Relaxed structures: Fm-3m Ar(111) on P21/m PbTi3O7(001)

2 cells of Ar(111) on 1 of PbTi3O7(001), with [10-1] along [010]; the film is strained by +4.0% and +3.9% in the plane and −3.3% along its normal. The learned potential PET-MAD placed the film on the substrate, for up to three pairs of terminations. DFT then relaxed up to 6 Å on each side of the interface, with the rest of the substrate held and the rest of the film rigid, and the same atoms of each slab alone.

The interface (Ar14O28Pb4Ti12), relaxed in r2SCAN+rVV10:
58
Lattice="3.8079 0 0 0 6.5848 0 0 0 53.76" pbc="T T F"
O 2.854 1.172 6.52
Pb 0.947 2.668 6.773
O 2.854 4.562 7.679
Ti 2.851 6.394 7.726
O 0.948 6.572 8.017
O 0.948 2.515 9.084
O 2.852 0.556 9.543
Ti 0.949 0.778 9.809
Pb 2.853 3.824 9.931
O 0.948 5.472 10.532
O 0.949 1.133 11.704
Ti 0.952 5.727 12.325
O 0.952 3.81 12.614
O 2.856 5.806 12.729
Ti 0.952 2.176 13.294
O 2.856 1.917 13.755
O 0.952 0.093 14.204
Ti 2.856 6.419 14.665
O 0.952 2.789 15.23
O 2.856 4.785 15.345
Ti 2.856 2.868 15.633
O 2.856 0.895 16.258
O 2.856 3.151 17.431
Pb 0.952 4.875 17.682
Ti 2.856 1.275 18.213
O 0.952 1.482 18.5
O 2.856 6.071 18.701
O 0.952 4.048 19.87
O 2.856 2.053 20.071
Ti 0.952 2.26 20.358
Pb 2.856 5.244 20.89
O 0.952 0.384 21.14
O 0.954 2.601 22.314
Ti 0.953 0.656 22.967
O 0.954 5.309 23.125
O 2.858 0.678 23.434
Ti 0.955 3.71 23.831
O 2.859 3.564 24.255
O 0.954 1.55 24.848
Ti 2.858 1.211 25.43
O 0.955 4.327 25.728
Ti 2.861 4.258 26.029
O 2.858 6.234 26.226
O 2.858 2.593 26.722
Ar 1.17 1.125 29.286
Ar 3.185 4.512 29.352
Ar 3.188 0.024 32.361
Ar 1.337 3.294 32.356
Ar 1.348 1.108 35.332
Ar 3.252 4.4 35.332
Ar 3.252 0.011 38.223
Ar 1.348 3.303 38.223
Ar 3.252 2.205 41.113
Ar 1.348 5.498 41.113
Ar 1.355 1.122 44.16
Ar 3.26 4.415 44.16
Ar 3.261 0.02 47.163
Ar 1.358 3.312 47.163

The strained slab of Fm-3m Ar(111) alone (Ar14), relaxed in r2SCAN+rVV10:
14
Lattice="3.8079 0 0 0 6.5848 0 0 0 32" pbc="T T F"
Ar 1.327 1.107 7.093
Ar 3.244 4.384 7.067
Ar 3.228 0 10.093
Ar 1.303 3.285 10.102
Ar 1.38 1.1 13.102
Ar 3.284 4.392 13.102
Ar 3.284 0.003 15.992
Ar 1.38 3.295 15.992
Ar 3.284 2.197 18.883
Ar 1.38 5.49 18.883
Ar 1.387 1.114 21.93
Ar 3.291 4.407 21.93
Ar 3.293 0.012 24.933
Ar 1.39 3.304 24.933

The interface (Ar14O28Pb4Ti12), relaxed in r2SCAN+rVV10:
58
Lattice="3.8079 0 0 0 6.5848 0 0 0 56" pbc="T T F"
O 0.955 0.889 7.476
O 0.955 3.872 7.955
Ti 0.956 5.826 8.203
O 2.858 5.766 8.496
Ti 0.956 2.302 8.753
O 2.858 1.983 9.335
O 0.954 6.561 9.962
Ti 2.859 6.417 10.372
O 0.954 2.863 10.753
O 2.86 4.82 11.085
Ti 2.854 2.895 11.219
O 2.855 0.94 11.882
O 2.856 3.151 13.042
Pb 0.952 4.875 13.293
Ti 2.856 1.275 13.824
O 0.952 1.482 14.111
O 2.856 6.071 14.312
O 0.952 4.048 15.481
O 2.856 2.053 15.682
Ti 0.952 2.26 15.969
Pb 2.856 5.244 16.5
O 0.952 0.384 16.751
O 0.952 2.64 17.925
Ti 0.952 0.667 18.549
O 0.952 5.335 18.837
O 2.856 0.746 18.953
Ti 0.952 3.701 19.517
O 2.856 3.442 19.979
O 0.952 1.618 20.427
Ti 2.856 1.359 20.889
O 0.952 4.314 21.453
O 2.856 6.31 21.569
Ti 2.856 4.393 21.857
O 2.856 2.401 22.485
O 2.856 4.648 23.657
Pb 0.952 6.287 24.264
Ti 2.856 2.764 24.381
O 0.952 2.983 24.656
O 2.856 1.026 25.108
O 2.856 3.554 26.178
Ti 0.952 3.72 26.468
O 0.952 5.564 26.522
Pb 2.857 0.835 27.418
O 0.952 2.341 27.659
Ar 2.881 4.353 30.211
Ar 0.992 1.043 30.815
Ar 0.997 5.134 33.548
Ar 2.904 1.908 33.749
Ar 0.99 0.768 36.636
Ar 2.894 4.061 36.636
Ar 2.894 1.866 39.527
Ar 0.99 5.158 39.527
Ar 0.99 2.963 42.418
Ar 2.894 6.256 42.418
Ar 0.998 0.754 45.465
Ar 2.902 4.046 45.465
Ar 2.904 1.857 48.468
Ar 1 5.149 48.468
